Relaxed crystal structures

SrReF6 (Fm-3m), relaxed in r2SCAN:
{"group": "Fm-3m", "cell": {"a": 8.728}, "sites": [["Sr", "4a", 0, 0, 0], ["Re", "4b", 0.5, 0.5, 0.5], ["F", "24e", 0.2757, 0, 0]]}

Sr2YReO6 (P21/c), relaxed in r2SCAN:
{"group": "P2_1/n", "cell": {"a": 5.816, "b": 5.846, "c": 8.147, "beta": 89.92}, "sites": [["Re", "2a", 0, 0, 0], ["Y", "2d", 0, 0, 0.5], ["Sr", "4e", 0.9899, 0.5326, 0.2501], ["O", "4e", 0.0754, 0.9833, 0.2319], ["O", "4e", 0.27, 0.2063, 0.9585], ["O", "4e", 0.1992, 0.7351, 0.9587]]}

SrReOF4 (C2/c), relaxed in r2SCAN:
{"group": "C2/c", "cell": {"a": 9.502, "b": 6.828, "c": 7.644, "beta": 114.13}, "sites": [["Re", "4a", 0, 0, 0], ["Sr", "4e", 0, 0.5661, 0.25], ["O", "4e", 0, 0.9458, 0.25], ["F", "8f", 0.0165, 0.7103, 0.9641], ["F", "8f", 0.2271, 0.0323, 0.12]]}

Sr2CoReO6 (P21/c), relaxed in r2SCAN:
{"group": "P2_1/n", "cell": {"a": 5.588, "b": 5.549, "c": 7.846, "beta": 89.97}, "sites": [["Re", "2a", 0, 0, 0], ["Co", "2d", 0, 0, 0.5], ["Sr", "4e", 0.9982, 0.5046, 0.2504], ["O", "4e", 0.0439, 0.9988, 0.2399], ["O", "4e", 0.2468, 0.2348, 0.9775], ["O", "4e", 0.2332, 0.7515, 0.9775]]}

SrReO2F2 (Pc), relaxed in r2SCAN:
{"group": "Pc", "cell": {"a": 5.646, "b": 5.358, "c": 5.555, "beta": 100.31}, "sites": [["Sr", "2a", 0, 0.2215, 0], ["Re", "2a", 0.4061, 0.2523, 0.5367], ["O", "2a", 0.2963, 0.0232, 0.7873], ["O", "2a", 0.4624, 0.4801, 0.2791], ["F", "2a", 0.0472, 0.346, 0.4407], ["F", "2a", 0.7326, 0.0945, 0.6316]]}

Sr2CaReO6 (P21/c), relaxed in r2SCAN:
{"group": "P2_1/n", "cell": {"a": 5.739, "b": 5.843, "c": 8.206, "beta": 89.4}, "sites": [["Re", "2a", 0, 0, 0], ["Ca", "2d", 0, 0, 0.5], ["Sr", "4e", 0.9928, 0.5428, 0.2491], ["O", "4e", 0.0771, 0.9771, 0.228], ["O", "4e", 0.2677, 0.1832, 0.9652], ["O", "4e", 0.1844, 0.7282, 0.9549]]}

SrFeReN4 (P-42c), relaxed in r2SCAN:
{"group": "P-42c", "cell": {"a": 5.372, "c": 7.308}, "sites": [["Fe", "2e", 0, 0, 0], ["Re", "2b", 0.5, 0, 0.25], ["Sr", "2d", 0, 0.5, 0.25], ["N", "8n", 0.2868, 0.1717, 0.1033]]}

Sr2ZrReO6 (P21/c), relaxed in r2SCAN:
{"group": "P2_1/n", "cell": {"a": 5.723, "b": 5.721, "c": 8.089, "beta": 89.97}, "sites": [["Re", "2a", 0, 0, 0], ["Zr", "2d", 0, 0, 0.5], ["Sr", "4e", 0.9967, 0.5213, 0.2494], ["O", "4e", 0.0551, 0.9908, 0.2455], ["O", "4e", 0.2754, 0.2162, 0.9711], ["O", "4e", 0.2159, 0.7244, 0.9714]]}
